Relaxed structures: F-43m BeS(110) on Fm-3m K2Te(110)

3 cells of BeS(110) on 1 of K2Te(110), with [1-1-2] along [1-10]; the film is strained by −3.5% and −3.5% in the plane and +2.1% along its normal. The learned potential PET-MAD placed the film on the substrate, for up to three pairs of terminations. DFT then relaxed up to 6 Å on each side of the interface, with the rest of the substrate held and the rest of the film rigid, and the same atoms of each slab alone.

The interface (33 Be, 14 K, 33 S and 7 Te atoms), relaxed in r2SCAN+rVV10:
87
Lattice="5.7496 0 0 0 8.1311 0 0 0 50.4" pbc="T T F"
K 2.869 1.867 6.598
K 2.871 6.262 6.593
Te 5.744 8.13 6.663
Te 2.869 4.066 9.334
K 5.747 2.044 9.43
K 5.747 6.087 9.432
Te 0 0 12.257
K 2.875 2.033 12.257
K 2.875 6.098 12.257
K 0 2.033 15.132
Te 2.875 4.066 15.132
K 0 6.098 15.132
Te 0 0 18.007
K 2.875 2.033 18.007
K 2.875 6.098 18.007
K 5.721 2.111 20.836
K 5.725 6.098 20.843
Te 2.849 4.094 20.855
K 2.842 6.362 23.475
Te 5.741 0.104 23.598
K 2.821 2.161 23.848
Be 5.141 0.566 26.002
S 5.058 2.655 26.098
S 1.297 5.301 26.078
S 3.184 8.038 26.144
Be 1.028 3.429 26.656
Be 2.986 6.156 26.692
S 0.334 8.029 27.849
Be 2.286 0.509 27.909
Be 4.215 3.218 27.908
Be 0.391 5.995 27.889
S 2.266 2.57 27.984
S 4.211 5.282 28.004
Be 5.18 0.52 29.65
S 5.138 2.578 29.688
Be 1.325 3.251 29.726
S 1.306 5.308 29.678
Be 3.251 5.965 29.734
S 3.223 8.011 29.69
Be 2.296 0.531 31.443
S 2.269 2.585 31.443
Be 4.213 3.242 31.443
S 4.186 5.295 31.443
Be 0.38 5.952 31.443
S 0.352 8.006 31.443
Be 5.171 0.531 33.199
S 5.144 2.585 33.199
Be 1.338 3.242 33.199
S 1.311 5.295 33.199
Be 3.255 5.952 33.199
S 3.227 8.006 33.199
Be 2.296 0.531 34.955
S 2.269 2.585 34.955
Be 4.213 3.242 34.955
S 4.186 5.295 34.955
Be 0.38 5.952 34.955
S 0.352 8.006 34.955
Be 5.171 0.531 36.711
S 5.144 2.585 36.711
Be 1.338 3.242 36.711
S 1.311 5.295 36.711
Be 3.255 5.952 36.711
S 3.227 8.006 36.711
Be 2.296 0.531 38.467
S 2.269 2.585 38.467
Be 4.213 3.242 38.467
S 4.186 5.295 38.467
Be 0.38 5.952 38.467
S 0.352 8.006 38.467
Be 5.168 0.534 40.192
S 5.137 2.589 40.23
Be 1.335 3.244 40.192
S 1.304 5.3 40.23
Be 3.252 5.954 40.192
S 3.221 8.01 40.23
S 2.27 2.586 41.945
S 4.187 5.296 41.945
S 0.354 8.007 41.945
Be 2.3 0.531 42.023
Be 4.216 3.241 42.023
Be 0.383 5.951 42.023
Be 4.892 0.734 43.322
Be 1.059 3.444 43.322
Be 2.976 6.155 43.322
S 5.073 2.639 43.837
S 1.24 5.349 43.837
S 3.156 8.06 43.837

The strained slab of F-43m BeS(110) alone (33 Be and 33 S atoms), relaxed in r2SCAN+rVV10:
66
Lattice="5.7496 0 0 0 8.1311 0 0 0 32" pbc="T T F"
S 5.067 2.642 7.106
S 1.233 5.352 7.106
S 3.15 8.062 7.107
Be 4.899 0.727 7.603
Be 1.066 3.438 7.603
Be 2.982 6.148 7.603
Be 2.29 0.539 8.919
Be 4.207 3.25 8.919
Be 0.374 5.96 8.919
S 2.257 2.596 9.006
S 4.174 5.306 9.006
S 0.341 8.016 9.006
S 5.124 2.602 10.725
S 1.291 5.313 10.725
S 3.207 8.023 10.725
Be 5.154 0.548 10.758
Be 1.321 3.258 10.758
Be 3.238 5.969 10.758
Be 2.286 0.543 12.488
S 2.259 2.597 12.488
Be 4.202 3.254 12.488
S 4.175 5.308 12.488
Be 0.369 5.964 12.488
S 0.342 8.018 12.488
Be 5.161 0.543 14.244
S 5.133 2.597 14.244
Be 1.328 3.254 14.244
S 1.3 5.308 14.244
Be 3.244 5.964 14.244
S 3.217 8.018 14.244
Be 2.286 0.543 16
S 2.259 2.597 16
Be 4.202 3.254 16
S 4.175 5.308 16
Be 0.369 5.964 16
S 0.342 8.018 16
Be 5.161 0.543 17.756
S 5.133 2.597 17.756
Be 1.328 3.254 17.756
S 1.3 5.308 17.756
Be 3.244 5.964 17.756
S 3.217 8.018 17.756
Be 2.286 0.543 19.512
S 2.259 2.597 19.512
Be 4.202 3.254 19.512
S 4.175 5.308 19.512
Be 0.369 5.964 19.512
S 0.342 8.018 19.512
Be 5.158 0.546 21.236
Be 1.325 3.256 21.236
Be 3.241 5.967 21.236
S 5.127 2.601 21.275
S 1.294 5.312 21.275
S 3.21 8.022 21.275
S 2.26 2.598 22.99
S 4.176 5.308 22.99
S 0.343 8.019 22.99
Be 2.289 0.543 23.068
Be 4.206 3.253 23.068
Be 0.373 5.963 23.068
Be 4.882 0.746 24.367
Be 1.049 3.457 24.367
Be 2.965 6.167 24.367
S 5.062 2.651 24.881
S 1.23 5.362 24.881
S 3.146 8.072 24.881
